Relaxed structures: Pm-3m TaIr3(111) on C2/c Nb2O5(100)

2 cells of TaIr3(111) on 2 of Nb2O5(100), with [10-1] along [001]; the film is strained by +2.3% and +0.9% in the plane and −0.5% along its normal. The learned potential PET-MAD placed the film on the substrate, for up to three pairs of terminations. DFT then relaxed up to 6 Å on each side of the interface, with the rest of the substrate held and the rest of the film rigid, and the same atoms of each slab alone.

The interface (36 Ir, 24 Nb, 60 O and 12 Ta atoms), relaxed in r2SCAN+rVV10:
132
Lattice="0 5.5447 0 -9.7361 0 0 0 0 44.8" pbc="T T F"
O -5.008 2.349 7.125
O -0.14 2.349 7.125
O -9.595 5.122 7.129
O -4.726 5.122 7.129
Nb -5.954 0.767 7.927
Nb -1.086 0.767 7.927
O -7.405 2.125 7.911
O -2.537 2.125 7.911
Nb -8.659 3.539 7.926
Nb -3.791 3.539 7.926
O -7.199 4.896 7.909
O -2.331 4.896 7.909
O -5.383 0.87 9.718
O -0.515 0.87 9.718
O -9.223 3.641 9.718
O -4.355 3.641 9.718
O -7.583 0.005 11.054
O -2.716 0.005 11.054
O -7.022 2.777 11.054
O -2.154 2.777 11.054
Nb -6.051 1.32 11.455
Nb -1.183 1.32 11.455
Nb -8.552 4.093 11.456
Nb -3.684 4.093 11.456
O -9.384 2.2 12.261
O -4.516 2.2 12.261
O -5.22 4.972 12.261
O -0.352 4.972 12.261
O -6.95 1.142 13.353
O -2.082 1.142 13.353
O -7.654 3.915 13.353
O -2.786 3.915 13.353
Nb -8.477 2.033 14.168
Nb -3.609 2.033 14.168
Nb -6.127 4.805 14.168
Nb -1.259 4.805 14.168
O -9.46 0.571 14.55
O -4.592 0.571 14.55
O -5.144 3.344 14.55
O -0.276 3.344 14.55
O -7.788 2.5 15.89
O -2.92 2.5 15.89
O -6.816 5.272 15.89
O -1.948 5.272 15.89
O -5.144 1.657 17.229
O -0.276 1.657 17.229
O -9.46 4.429 17.229
O -4.592 4.429 17.229
Nb -6.127 0.195 17.611
Nb -1.259 0.195 17.611
Nb -8.477 2.967 17.611
Nb -3.609 2.967 17.611
O -7.654 1.086 18.427
O -2.786 1.086 18.427
O -6.95 3.858 18.427
O -2.082 3.858 18.427
O -5.223 0.005 19.527
O -0.357 0.028 19.518
O -9.402 2.8 19.525
O -4.504 2.807 19.531
Nb -3.688 0.925 20.247
Nb -8.518 0.925 20.293
Nb -1.171 3.7 20.34
Nb -6.011 3.716 20.487
O -7.589 4.996 20.721
O -2.708 5.033 20.742
O -7.048 2.221 20.764
O -2.172 2.249 20.752
O -4.522 1.404 21.945
O -9.26 1.323 22.04
O -0.501 4.099 22.096
O -5.502 4.164 22.176
O -7.645 3.433 23.419
O -2.804 3.362 23.401
O -2.179 0.637 23.559
Nb -3.737 1.733 23.575
Nb -8.597 1.879 23.689
Nb -1.328 4.511 23.774
O -7.107 0.804 24.279
Nb -6.224 4.552 24.251
O -4.609 0.082 24.431
O -0.289 2.801 24.514
O -9.566 0.02 24.555
O -5.055 2.791 24.577
Ir -7.192 1.247 26.515
Ta -4.774 2.713 26.538
Ir -2.288 4.078 26.542
Ta -9.634 5.444 26.501
Ir -4.696 5.465 26.522
Ir -2.361 1.341 26.59
Ir -9.648 2.683 26.551
Ir -7.208 4.015 26.565
Ir -8.834 1.27 28.71
Ir -3.982 1.285 28.729
Ir -6.383 2.646 28.734
Ta -1.521 2.664 28.679
Ir -3.984 4.051 28.743
Ta -6.403 5.422 28.664
Ir -1.519 5.414 28.749
Ir -8.855 4.057 28.762
Ir -5.575 1.276 30.957
Ir -0.71 1.278 30.954
Ta -8.015 2.664 30.983
Ir -3.152 2.663 30.963
Ir -5.581 4.045 30.96
Ir -0.714 4.054 30.977
Ir -8.01 5.442 30.957
Ta -3.142 5.439 30.985
Ir -7.194 1.279 33.183
Ir -2.325 1.277 33.182
Ir -9.628 2.663 33.182
Ta -4.76 2.663 33.182
Ir -7.193 4.049 33.182
Ir -2.326 4.051 33.183
Ta -9.628 5.436 33.182
Ir -4.76 5.436 33.182
Ir -8.809 1.276 35.42
Ir -3.942 1.275 35.421
Ir -6.38 2.662 35.422
Ir -8.81 4.047 35.421
Ir -3.941 4.048 35.42
Ir -1.512 5.435 35.422
Ta -1.508 2.664 35.487
Ta -6.377 5.436 35.487
Ir -5.566 1.253 37.6
Ir -0.7 1.296 37.6
Ta -7.991 2.658 37.552
Ir -3.09 2.659 37.604
Ir -0.698 4.026 37.6
Ir -5.568 4.068 37.6
Ir -7.957 5.431 37.604
Ta -3.123 5.43 37.552

The strained slab of Pm-3m TaIr3(111) alone (36 Ir and 12 Ta atoms), relaxed in r2SCAN+rVV10:
48
Lattice="0 5.5447 0 -9.7361 0 0 0 0 25.6" pbc="T T F"
Ir -7.282 1.153 7.298
Ir -2.413 1.217 7.298
Ta -4.865 2.571 7.314
Ir -0.051 2.571 7.292
Ir -2.414 3.925 7.298
Ir -7.281 3.989 7.298
Ta -9.733 5.344 7.314
Ir -4.919 5.343 7.292
Ta -1.619 2.571 9.399
Ta -6.487 5.344 9.399
Ir -8.929 1.177 9.456
Ir -4.061 1.192 9.456
Ir -6.467 2.571 9.456
Ir -4.061 3.95 9.456
Ir -8.929 3.965 9.456
Ir -1.599 5.343 9.456
Ir -5.665 1.187 11.688
Ir -0.796 1.183 11.688
Ta -8.098 2.571 11.715
Ir -3.24 2.571 11.686
Ir -5.665 3.955 11.688
Ir -0.797 3.959 11.688
Ir -8.108 5.344 11.686
Ta -3.23 5.344 11.715
Ir -7.282 1.187 13.91
Ir -2.413 1.185 13.909
Ir -9.716 2.571 13.909
Ta -4.848 2.571 13.909
Ir -7.281 3.957 13.909
Ir -2.414 3.959 13.91
Ta -9.716 5.343 13.909
Ir -4.848 5.343 13.909
Ir -8.897 1.184 16.148
Ir -4.029 1.182 16.148
Ir -6.467 2.57 16.149
Ir -8.897 3.955 16.148
Ir -4.029 3.956 16.148
Ir -1.599 5.342 16.149
Ta -1.596 2.572 16.214
Ta -6.464 5.344 16.214
Ir -5.653 1.161 18.327
Ir -0.787 1.203 18.327
Ta -8.079 2.565 18.279
Ir -3.177 2.566 18.331
Ir -0.785 3.933 18.327
Ir -5.655 3.976 18.327
Ir -8.045 5.339 18.331
Ta -3.211 5.338 18.279
